Relaxed point defects in CdSiP2 (I-42d)

Each is one defect in a periodic cell, named by the atoms that it adds and removes. Nearby atoms may have rearranged, and its site needn't be the most stable one. Unless it was free, the lattice is the bulk crystal's, which may come from another functional.

One interstitial Si atom (Cd12P24Si13, charge +4), loosely relaxed in r2SCAN:
49
Lattice="2.8473 -8.5418 -5.2402 2.8473 8.5418 -5.2402 8.5418 -2.8473 5.2402" pbc="T T T"
Cd 5.725 -2.791 -7.818
Si 8.543 0.01 -7.845
P 4.314 1.182 -6.57
P 4.31 -4.494 -6.535
P 7.136 -1.117 -6.519
Cd 8.564 -2.804 -5.264
Si 5.702 0.026 -5.253
Cd 2.901 -8.521 -5.188
Si 5.687 -5.649 -5.202
Cd 2.867 -2.862 -5.206
Cd 3.138 2.839 -5.139
P 6.871 -4.182 -3.956
P 4.522 -1.372 -3.956
P 4.575 -7.1 -3.917
P 12.597 -4.205 -3.858
P 10.276 -1.441 -3.943
P 6.821 1.485 -3.944
P 4.603 4.365 -3.856
Cd 8.553 0.03 -2.985
Si 5.673 -2.781 -2.693
Cd 2.943 -5.669 -2.601
Si 11.401 -2.817 -2.582
Si 5.739 2.905 -2.589
Cd 8.375 -5.604 -2.529
Cd 2.926 -0.029 -2.529
P 9.976 -9.749 -1.282
P 7.163 -7.421 -1.315
P 10.005 -4.06 -1.319
P 4.357 -3.927 -1.295
P 1.376 -1.71 -1.308
P 4.246 1.784 -1.331
P 7.153 4.052 -1.284
P 7.161 -1.667 -1.153
P 9.967 1.665 -1.134
Si 8.577 -0.005 -0.212
Cd 5.701 -5.733 -0.063
Si 8.585 -8.557 0.002
Si 8.538 -3.044 0.032
Si 2.878 -2.818 -0.014
Cd 5.435 0.057 0.052
Si 8.573 3.016 0.056
P 7.491 1.356 1.229
P 9.76 -7.174 1.318
P 9.609 -1.393 1.254
P 7.347 -4.379 1.352
P 3.987 -1.451 1.376
Si 8.609 -5.775 2.569
Cd 5.727 -2.846 2.603
Si 8.553 -0.002 2.786

One interstitial Si atom (Cd12P24Si13, charge +3, atomic moments summing to 0.5 μB), relaxed in r2SCAN:
49
Lattice="2.8473 -8.5418 -5.2402 2.8473 8.5418 -5.2402 8.5418 -2.8473 5.2402" pbc="T T T"
Cd 5.716 -2.803 -7.834
Si 8.546 0.01 -7.84
P 4.3 1.161 -6.574
P 4.323 -4.496 -6.51
P 7.133 -1.132 -6.529
Cd 8.55 -2.826 -5.26
Si 5.7 0.015 -5.257
Cd 2.898 -8.522 -5.195
Si 5.704 -5.661 -5.19
Cd 2.868 -2.854 -5.195
Cd 3.081 2.853 -5.195
P 10.274 -1.451 -3.96
P 6.817 1.482 -3.961
P 4.57 -7.101 -3.909
P 6.873 -4.204 -3.923
P 12.593 -4.228 -3.894
P 4.54 -1.388 -3.94
P 4.579 4.346 -3.88
Cd 8.55 0.022 -2.963
Si 5.668 -2.812 -2.651
Cd 2.906 -5.678 -2.609
Si 11.402 -2.838 -2.607
Si 5.727 2.897 -2.606
Cd 8.427 -5.647 -2.542
Cd 2.948 -0.015 -2.526
P 9.971 -9.725 -1.266
P 7.141 -7.408 -1.292
P 10.009 -4.055 -1.319
P 4.311 -3.959 -1.297
P 1.413 -1.678 -1.306
P 4.278 1.771 -1.304
P 7.145 4.052 -1.306
P 7.197 -1.657 -1.243
P 9.938 1.655 -1.24
Si 8.559 -0.001 -0.13
Si 8.572 -8.538 0.016
Cd 5.701 -5.7 -0.037
Si 8.55 -2.998 0.009
Si 2.871 -2.819 -0.012
Cd 5.508 0.029 0.04
Si 8.573 2.982 0.011
P 9.739 -7.143 1.33
P 7.365 -4.332 1.343
P 9.648 -1.413 1.314
P 7.463 1.416 1.31
P 3.996 -1.441 1.364
Si 8.603 -5.721 2.597
Cd 5.73 -2.829 2.608
Si 8.563 0.008 2.799

P in place of one Cd atom (Cd11P25Si12, charge +3), relaxed in r2SCAN:
48
Lattice="2.8473 -8.5418 -5.2402 2.8473 8.5418 -5.2402 8.5418 -2.8473 5.2402" pbc="T T T"
Cd 5.739 -2.845 -7.835
Si 8.5 -0.108 -7.827
Cd 5.631 2.885 -7.841
P 4.257 -4.519 -6.577
P 7.105 -1.21 -6.465
P 4.3 1.176 -6.527
Si 5.64 -5.726 -5.325
Cd 8.513 2.848 -5.263
Cd 2.873 2.873 -5.254
Cd 8.481 -2.964 -5.165
Si 5.677 -0.005 -5.211
Si 11.363 -0.026 -5.16
Si 5.668 5.749 -5.15
P 4.345 -7.245 -4.01
P 12.73 -4.153 -4.023
P 6.715 -4.397 -3.858
P 10.195 -1.456 -3.929
P 4.495 -1.429 -3.924
P 6.85 1.434 -3.939
P 4.523 4.283 -3.915
Cd 8.545 -5.698 -2.627
Si 5.64 -2.84 -2.613
Si 11.444 -2.765 -2.631
Cd 8.51 -0.001 -2.643
Cd 2.875 0.061 -2.648
Si 5.702 2.852 -2.627
Cd 8.544 5.642 -2.634
P 10.018 -4.015 -1.392
P 9.984 1.674 -1.357
P 7.152 -7.441 -1.346
P 4.162 -3.93 -1.31
P 7.112 -1.695 -1.338
P 4.29 1.685 -1.299
P 7.119 4.004 -1.289
P 10.085 -9.845 -1.219
P 1.302 -1.502 -1.232
Si 8.58 -2.837 -0.087
Si 8.605 2.845 -0.079
Cd 11.382 -5.677 -0.019
P 0 0.002 -0.002
Cd 5.77 0.044 -0.003
P 7.375 -4.239 1.215
P 9.739 -1.437 1.244
P 9.697 -7.069 1.309
P 4.055 -1.392 1.331
P 7.468 1.475 1.35
Si 8.458 -5.641 2.577
Si 8.638 -0.041 2.58

P in place of one Cd atom (Cd11P25Si12, charge +1), loosely relaxed in r2SCAN:
48
Lattice="2.8473 -8.5418 -5.2402 2.8473 8.5418 -5.2402 8.5418 -2.8473 5.2402" pbc="T T T"
Cd 5.742 -2.83 -7.893
Si 8.464 -0.086 -7.902
Cd 5.62 2.821 -7.947
P 4.262 -4.506 -6.607
P 7.099 -1.188 -6.5
P 4.276 1.192 -6.517
Si 5.608 -5.749 -5.333
Cd 8.523 -2.912 -5.207
Si 5.676 0.001 -5.215
Cd 2.838 2.842 -5.169
Cd 8.535 2.863 -5.196
Si 5.788 5.599 -5.187
P 4.314 -7.322 -4.107
P 6.744 -4.362 -3.951
P 12.743 -4.111 -4.045
P 10.196 -1.38 -3.958
P 4.504 -1.431 -3.914
P 6.855 1.408 -3.899
P 4.573 4.235 -3.895
Cd 8.53 -5.667 -2.657
Si 11.446 -2.74 -2.679
Si 5.668 -2.881 -2.632
Cd 2.821 -0.023 -2.584
Cd 8.524 -0.011 -2.586
Si 5.712 2.819 -2.587
P 7.007 -7.318 -1.401
P 4.259 -4.084 -1.353
P 10.012 -3.983 -1.398
P 7.104 -1.73 -1.309
P 4.271 1.657 -1.293
P 10.003 1.68 -1.308
P 7.15 4.013 -1.307
P 9.939 -9.587 -1.15
P 1.48 -1.721 -1.128
Si 8.421 -8.416 -0.024
Cd 11.383 -5.673 -0.03
Si 8.573 -2.855 -0.024
Cd 5.741 0.011 0.024
Si 8.626 2.891 -0.05
P 9.662 -7.048 1.292
P 7.407 -4.241 1.338
P 4.056 -1.452 1.343
P 9.676 -1.434 1.349
P 7.444 1.506 1.311
Si 8.506 0.016 2.635
Si 8.558 -5.653 2.664
Cd 5.775 -2.781 2.715
P 8.591 -2.927 5.007

Cd in place of one P atom (Cd13P23Si12, charge -1), relaxed in r2SCAN:
48
Lattice="2.8473 -8.5418 -5.2402 2.8473 8.5418 -5.2402 8.5418 -2.8473 5.2402" pbc="T T T"
Cd 5.788 -2.747 -8.007
Cd 5.502 2.667 -7.902
Si 8.607 -0.134 -7.675
P 4.31 -4.4 -6.755
P 7.17 -1.315 -6.426
P 4.238 1.033 -6.443
Si 5.765 -5.55 -5.483
Cd 2.897 -2.87 -5.273
Cd 14.063 -2.713 -5.151
Si 5.737 -0.09 -5.208
Cd 2.848 2.837 -5.227
Cd 8.669 -2.9 -5.134
Cd 4.696 -7.12 -3.972
P 6.907 -4.287 -3.967
P 12.492 -4.289 -3.97
P 6.928 1.386 -3.988
P 4.585 4.251 -4.007
P 4.538 -1.46 -3.894
P 10.318 -1.426 -3.875
Si 5.72 -2.921 -2.665
Si 5.778 2.839 -2.726
Cd 8.495 -5.788 -2.633
Si 11.382 -2.92 -2.588
Cd 2.842 0.012 -2.611
Cd 8.561 -0.035 -2.615
P 9.949 -9.651 -1.398
P 4.25 -4.113 -1.427
P 4.335 1.757 -1.443
P 7.156 4.011 -1.367
P 9.925 -4.062 -1.322
P 7.092 -1.724 -1.316
P 9.986 1.691 -1.325
P 7.196 -7.49 -1.223
P 1.394 -1.62 -1.234
Cd 5.749 -5.717 -0.066
Si 2.874 -2.876 -0.067
Cd 5.627 0.008 -0.055
Si 8.534 -2.861 -0.02
Si 8.528 2.833 -0.043
Si 8.638 -8.543 0.063
P 7.352 1.402 1.228
P 7.391 -4.281 1.287
P 3.996 -1.457 1.262
P 9.685 -1.429 1.289
P 9.75 -7.066 1.355
Cd 5.709 -2.836 2.547
Si 8.564 -5.657 2.635
Si 8.543 0.04 2.558

Cd in place of one P atom (Cd13P23Si12, charge -3), loosely relaxed in r2SCAN:
48
Lattice="2.8473 -8.5418 -5.2402 2.8473 8.5418 -5.2402 8.5418 -2.8473 5.2402" pbc="T T T"
Cd 5.792 -2.749 -8.005
Cd 5.654 2.741 -7.927
Si 8.575 -0.126 -7.777
P 4.292 -4.383 -6.739
P 4.258 1.074 -6.484
P 7.166 -1.286 -6.445
Si 5.697 -5.549 -5.408
Cd 2.864 -2.881 -5.223
Cd 8.653 -2.887 -5.153
Cd 14.169 -2.843 -5.195
Si 5.718 -0.068 -5.231
Cd 2.886 2.844 -5.225
Cd 4.614 -7.144 -4.003
P 12.484 -4.3 -3.982
P 6.889 -4.239 -3.962
P 6.935 1.387 -3.987
P 4.619 4.275 -4.008
P 4.52 -1.412 -3.882
P 10.315 -1.435 -3.892
Si 5.793 2.852 -2.72
Cd 8.45 -5.779 -2.631
Si 5.708 -2.87 -2.644
Si 11.396 -2.915 -2.592
Cd 8.578 -0.028 -2.619
Cd 2.825 0.064 -2.541
P 9.984 -9.702 -1.383
P 4.25 -4.022 -1.383
P 4.319 1.823 -1.411
P 7.176 4.003 -1.355
P 7.163 -7.52 -1.259
P 9.924 -4.054 -1.323
P 1.396 -1.676 -1.306
P 7.1 -1.689 -1.297
P 9.977 1.679 -1.293
Cd 5.726 -5.733 -0.143
Si 2.902 -2.812 -0.054
Si 8.632 -8.574 0.009
Si 8.538 -2.851 -0.014
Cd 5.55 0.004 -0.034
Si 8.508 2.805 -0.008
P 7.417 -4.327 1.251
P 9.684 -1.416 1.292
P 7.32 1.379 1.254
P 9.715 -7.134 1.354
P 4.047 -1.52 1.357
Si 8.57 -5.728 2.605
Cd 5.783 -2.899 2.561
Si 8.528 0.033 2.58

Cd in place of one P atom (Cd13P23Si12, charge -2, atomic moments summing to 0.4 μB), loosely relaxed in r2SCAN:
48
Lattice="2.8473 -8.5418 -5.2402 2.8473 8.5418 -5.2402 8.5418 -2.8473 5.2402" pbc="T T T"
Cd 5.788 -2.744 -8.011
Cd 5.57 2.693 -7.918
Si 8.591 -0.128 -7.741
P 4.305 -4.393 -6.751
P 4.243 1.054 -6.46
P 7.17 -1.3 -6.444
Si 5.731 -5.548 -5.443
Cd 2.884 -2.879 -5.25
Cd 14.123 -2.762 -5.163
Si 5.73 -0.081 -5.224
Cd 2.863 2.842 -5.223
Cd 8.663 -2.884 -5.142
Cd 4.649 -7.117 -3.978
P 6.907 -4.261 -3.969
P 12.487 -4.288 -3.98
P 6.93 1.385 -3.988
P 4.601 4.264 -4.008
P 4.532 -1.439 -3.893
P 10.321 -1.426 -3.882
Si 5.713 -2.902 -2.657
Si 5.781 2.841 -2.723
Cd 8.473 -5.786 -2.631
Si 11.389 -2.918 -2.589
Cd 2.836 0.031 -2.579
Cd 8.568 -0.034 -2.615
P 9.962 -9.675 -1.391
P 4.243 -4.065 -1.406
P 4.324 1.787 -1.423
P 7.158 4.003 -1.358
P 9.925 -4.06 -1.323
P 7.095 -1.713 -1.307
P 1.394 -1.647 -1.263
P 9.983 1.687 -1.314
P 7.173 -7.504 -1.244
Cd 5.732 -5.722 -0.107
Si 2.893 -2.842 -0.057
Si 8.633 -8.551 0.035
Si 8.537 -2.86 -0.015
Cd 5.592 0.001 -0.041
Si 8.518 2.822 -0.027
P 7.339 1.39 1.238
P 7.401 -4.307 1.269
P 4.035 -1.5 1.319
P 9.684 -1.424 1.294
P 9.735 -7.096 1.354
Si 8.572 -5.687 2.621
Cd 5.749 -2.878 2.562
Si 8.534 0.035 2.571

Cd in place of one Si atom (Cd13P24Si11, charge -2), relaxed in r2SCAN:
48
Lattice="2.8473 -8.5418 -5.2402 2.8473 8.5418 -5.2402 8.5418 -2.8473 5.2402" pbc="T T T"
Cd 5.679 -0.006 -10.436
Cd 5.702 -2.869 -7.962
P 7.209 -1.247 -6.787
P 4.123 1.277 -6.708
P 4.279 -4.527 -6.569
Si 5.705 -5.689 -5.257
Cd 8.449 -2.8 -5.287
Cd 5.691 -0.001 -5.259
Si 11.339 0.016 -5.257
Cd 2.857 -2.857 -5.213
Si 5.721 5.639 -5.243
Cd 8.57 2.785 -5.14
P 4.576 -7.135 -3.966
P 10.119 -1.391 -4.001
P 6.832 -4.264 -3.93
P 12.489 -4.225 -3.898
P 4.581 4.218 -3.946
P 4.429 -1.56 -3.771
P 6.969 1.49 -3.73
Si 5.757 -8.622 -2.719
Cd 2.826 -5.703 -2.685
Si 11.296 -2.75 -2.667
Cd 8.534 -5.672 -2.623
Si 5.621 -2.926 -2.571
Cd 2.856 -0.019 -2.553
Si 11.393 2.841 -2.592
Si 5.788 2.894 -2.58
Cd 8.54 5.702 -2.612
Cd 8.578 0.016 -2.516
P 7.107 -7.393 -1.363
P 9.96 -9.682 -1.292
P 4.275 -4.132 -1.251
P 9.975 -3.999 -1.309
P 7.131 -1.764 -1.317
P 1.419 -1.719 -1.255
P 4.298 1.738 -1.323
P 9.991 1.729 -1.23
P 7.118 4.079 -1.223
Cd 5.762 0.021 -0.096
Si 8.55 -2.871 0.014
Cd 11.382 -0.026 0.005
Si 8.541 2.891 0.018
P 4.108 -1.436 1.193
P 9.653 -7.098 1.277
P 7.401 -4.27 1.345
P 9.697 -1.439 1.344
P 7.388 1.434 1.304
Si 8.539 0.003 2.622

Cd in place of one Si atom (Cd13P24Si11, charge -1, atomic moments summing to 0.5 μB), relaxed in r2SCAN:
48
Lattice="2.8473 -8.5418 -5.2402 2.8473 8.5418 -5.2402 8.5418 -2.8473 5.2402" pbc="T T T"
Cd 5.683 0 -10.447
Cd 5.681 -2.897 -7.966
P 7.196 -1.241 -6.813
P 4.125 1.275 -6.738
P 4.273 -4.529 -6.562
Si 5.706 -5.682 -5.253
Cd 8.436 -2.79 -5.285
Si 11.35 0.006 -5.259
Cd 2.847 -2.868 -5.211
Cd 5.71 0.001 -5.232
Cd 2.838 2.816 -5.224
Cd 8.588 2.804 -5.156
Si 5.726 5.642 -5.241
P 4.584 -7.14 -3.973
P 10.124 -1.388 -3.99
P 6.836 -4.256 -3.929
P 12.504 -4.236 -3.912
P 4.585 4.208 -3.949
P 4.4 -1.543 -3.769
P 6.963 1.531 -3.745
Si 5.772 -8.613 -2.73
Cd 2.863 -5.703 -2.699
Si 11.291 -2.794 -2.677
Cd 8.525 -5.676 -2.622
Si 5.63 -2.908 -2.581
Si 11.396 2.838 -2.591
Cd 2.838 -0.011 -2.533
Cd 8.569 0.01 -2.528
Si 5.771 2.905 -2.545
P 7.106 -7.395 -1.351
P 9.962 -9.69 -1.295
P 4.281 -4.118 -1.263
P 9.972 -4.009 -1.305
P 7.127 -1.75 -1.32
P 4.294 1.734 -1.308
P 1.413 -1.73 -1.245
P 9.973 1.721 -1.245
P 7.124 4.094 -1.217
Cd 5.761 0.022 -0.08
Si 8.556 -2.861 0.01
Si 8.53 2.885 0.026
P 4.114 -1.444 1.2
P 9.656 -7.116 1.294
P 7.412 -4.269 1.336
P 9.7 -1.437 1.347
P 7.384 1.433 1.313
Cd 5.705 -2.846 2.624
Si 8.537 0.003 2.624

Si in place of one Cd atom (Cd11P24Si13, charge +2), relaxed in r2SCAN:
48
Lattice="2.8473 -8.5418 -5.2402 2.8473 8.5418 -5.2402 8.5418 -2.8473 5.2402" pbc="T T T"
Cd 5.658 2.871 -7.858
Cd 5.718 -2.839 -7.842
Si 8.506 -0.077 -7.837
P 4.263 -4.53 -6.571
P 7.109 -1.197 -6.485
P 4.294 1.178 -6.533
Si 5.636 -5.734 -5.289
Cd 8.495 -2.937 -5.18
Si 5.683 0.002 -5.22
Si 11.386 -0.038 -5.191
Cd 2.869 2.87 -5.248
Si 5.659 5.749 -5.183
P 4.371 -7.255 -4.01
P 12.705 -4.146 -4.015
P 6.75 -4.364 -3.88
P 4.505 -1.425 -3.93
P 10.204 -1.445 -3.929
P 6.846 1.439 -3.934
P 4.525 4.288 -3.917
Cd 8.544 -5.699 -2.629
Si 5.649 -2.847 -2.62
Si 11.433 -2.782 -2.63
Cd 2.864 0.035 -2.633
Cd 8.513 0.002 -2.636
Si 5.698 2.855 -2.62
Cd 8.546 5.663 -2.63
P 10.009 -4.013 -1.376
P 7.147 -7.43 -1.34
P 4.184 -3.95 -1.314
P 7.111 -1.701 -1.335
P 4.278 1.689 -1.298
P 9.978 1.682 -1.347
P 7.128 4.002 -1.289
P 10.089 -9.824 -1.235
P 1.294 -1.524 -1.23
Si 8.571 -2.844 -0.069
Si 11.378 -11.384 -0.006
Cd 5.671 -5.696 -0.03
Cd 11.385 -5.686 -0.014
Cd 5.753 0.033 -0.002
Si 8.607 2.856 -0.046
P 7.373 -4.25 1.234
P 9.694 -7.083 1.31
P 4.035 -1.398 1.325
P 9.735 -1.439 1.256
P 7.451 1.46 1.337
Si 8.479 -5.648 2.589
Si 8.618 -0.035 2.585

P in place of one Si atom (Cd24P49Si23, charge +1), relaxed in r2SCAN:
96
Lattice="-8.5418 -8.5418 -5.2402 -8.5418 8.5418 5.2402 -5.6946 5.6946 -10.4803" pbc="T T T"
P -12.553 -1.417 -14.421
Cd -14.207 0.022 -13.103
P -12.841 -3.992 -11.767
P -18.505 1.696 -11.78
P -12.802 1.702 -11.782
Cd -17.091 0.013 -10.457
Cd -11.374 0.009 -10.5
Si -8.54 2.845 -10.49
Si -14.23 2.863 -10.482
Cd -17.098 5.693 -10.458
P -9.684 -4.273 -9.182
P -13.092 -1.461 -9.195
P -15.389 1.432 -9.178
P -9.695 1.427 -9.169
P -13.075 4.289 -9.176
P -7.376 4.266 -9.176
P -15.384 7.125 -9.185
P -18.803 4.268 -9.134
P -9.669 7.132 -9.14
Cd -11.366 -2.871 -7.859
Si -14.265 -0.006 -7.869
Si -8.541 -0.004 -7.867
Cd -5.716 2.829 -7.861
Cd -17.077 2.856 -7.853
Cd -11.39 2.856 -7.875
Si -19.937 5.735 -7.853
Si -14.232 5.71 -7.865
Si -8.531 5.666 -7.857
Cd -17.07 8.55 -7.871
Cd -11.389 8.551 -7.851
P -9.958 -6.85 -6.556
P -9.967 -1.165 -6.563
P -12.801 1.132 -6.592
P -15.649 4.544 -6.557
P -18.499 6.86 -6.551
P -12.809 6.859 -6.552
P -15.66 -1.165 -6.547
P -7.121 1.146 -6.545
P -9.961 4.538 -6.544
P -7.083 6.842 -6.527
P -15.651 10.233 -6.549
Si -11.386 -0.008 -5.25
Cd -14.23 2.835 -5.266
Cd -8.55 2.836 -5.26
Si -11.366 -5.695 -5.234
Cd -14.234 -2.845 -5.224
Cd -8.543 -2.849 -5.241
Si -17.083 0.002 -5.238
Si -5.692 -0.01 -5.242
Cd -19.914 2.833 -5.221
Si -17.071 5.696 -5.247
Si -11.396 5.695 -5.245
P -5.692 5.693 -5.246
Cd -14.231 8.545 -5.235
Si -11.396 11.394 -5.234
P -6.831 4.306 -3.955
P -10.225 -4.273 -3.91
P -12.537 -1.423 -3.93
P -6.85 -1.424 -3.929
P -15.917 1.423 -3.938
P -10.234 1.419 -3.935
P -4.533 1.421 -3.938
P -12.545 4.26 -3.944
P -15.924 7.117 -3.932
P -10.245 7.125 -3.938
P -12.549 9.976 -3.917
Si -11.387 -2.842 -2.61
Si -5.684 -2.841 -2.623
Cd -14.229 0.005 -2.62
Cd -8.541 -0.001 -2.618
Cd -2.836 -0.003 -2.622
Si -17.072 2.845 -2.625
Si -11.388 2.844 -2.625
Si -5.65 2.858 -2.624
Cd -14.23 5.692 -2.627
Cd -8.559 5.724 -2.622
Si -11.392 8.548 -2.615
P -9.972 -1.682 -1.3
P -4.267 -1.681 -1.31
P -12.806 1.692 -1.304
P -7.108 1.717 -1.338
P -15.66 4.01 -1.317
P -9.951 4.007 -1.335
P -4.256 4.013 -1.297
P -12.807 7.381 -1.311
P -9.958 9.701 -1.318
Cd -5.682 0.022 -0.001
Si -14.235 2.857 -0.008
Si -8.533 2.858 -0.01
Cd -11.382 5.687 -0.008
P -13.078 4.27 1.308
P -7.384 4.273 1.31
P -9.696 7.114 1.303
Si -8.538 5.698 2.62
P -7.11 6.852 3.923
Cd -8.537 8.538 5.222

Si in place of one P atom (Cd24P47Si25, charge -1), relaxed in r2SCAN:
96
Lattice="-8.5418 -8.5418 -5.2402 -8.5418 8.5418 5.2402 -5.6946 5.6946 -10.4803" pbc="T T T"
Cd -14.217 -2.842 -15.698
Si -12.594 -1.424 -14.414
Cd -14.216 -0.007 -13.127
P -12.798 -4.033 -11.751
P -18.505 1.692 -11.796
P -12.822 1.71 -11.785
Cd -17.077 0.008 -10.484
Cd -11.401 -0.019 -10.521
Si -8.55 2.84 -10.48
Si -19.924 2.854 -10.484
Si -14.232 2.866 -10.485
Cd -11.386 5.691 -10.474
P -9.687 -4.27 -9.171
P -13.085 -1.428 -9.175
P -15.378 1.429 -9.175
P -9.713 1.407 -9.185
P -18.766 4.251 -9.156
P -13.09 4.284 -9.162
P -7.398 4.268 -9.187
P -15.404 7.12 -9.174
P -9.69 7.119 -9.177
Cd -11.387 -2.851 -7.872
Si -14.229 0.001 -7.866
Si -8.545 0.003 -7.863
Cd -17.073 2.846 -7.866
Cd -11.389 2.849 -7.872
Cd -5.688 2.878 -7.865
Si -14.239 5.71 -7.856
Si -8.531 5.697 -7.862
Cd -17.121 8.535 -7.863
Cd -11.382 8.548 -7.874
Si -19.941 5.685 -7.849
P -9.97 -6.848 -6.565
P -15.653 -1.151 -6.551
P -12.808 1.158 -6.556
P -7.111 1.161 -6.569
P -9.966 4.542 -6.561
P -12.811 6.867 -6.552
P -15.67 10.227 -6.559
P -9.958 -1.167 -6.549
P -15.648 4.543 -6.542
P -18.495 6.821 -6.54
P -7.126 6.849 -6.538
Si -11.382 -5.692 -5.25
Cd -8.532 2.852 -5.258
Si -11.383 5.704 -5.251
Cd -8.538 -2.883 -5.245
Cd -14.234 -2.845 -5.237
Si -17.077 0.003 -5.239
Si -11.385 -0.004 -5.249
Si -5.703 -0.004 -5.247
Cd -14.232 2.845 -5.236
Cd -2.845 2.831 -5.214
Si -17.07 5.702 -5.229
Si -5.695 5.684 -5.248
Cd -14.236 8.56 -5.241
P -10.219 1.423 -3.953
P -10.246 -4.27 -3.92
P -12.553 -1.404 -3.924
P -6.855 -1.433 -3.941
P -15.929 1.428 -3.927
P -4.551 1.403 -3.921
P -12.529 4.276 -3.945
P -6.852 4.268 -3.928
P -15.919 7.133 -3.928
P -10.234 7.127 -3.93
P -12.541 9.976 -3.93
Si -11.394 -2.839 -2.627
Si -5.692 -2.849 -2.622
Cd -14.243 0.019 -2.586
Cd -8.543 -0.009 -2.629
Cd -2.838 -0.01 -2.617
Si -11.369 2.848 -2.641
Si -5.697 2.841 -2.62
Si -17.079 2.857 -2.613
Cd -14.221 5.708 -2.636
Cd -8.537 5.701 -2.623
Si -11.389 8.552 -2.619
P -9.978 -1.679 -1.309
P -4.273 -1.691 -1.309
P -12.794 1.725 -1.331
P -7.119 1.68 -1.313
P -15.639 4.027 -1.349
P -9.958 4.006 -1.32
P -4.276 4.005 -1.314
P -12.803 7.391 -1.308
P -9.959 9.701 -1.309
Cd -11.427 0.011 -0.003
Si -8.546 2.838 -0.01
Si -14.241 2.855 -0.013
Cd -11.382 5.701 0.008
P -13.074 4.295 1.293
P -7.392 4.26 1.296
P -9.681 7.115 1.308
Si -8.534 5.681 2.618
P -7.125 6.834 3.919
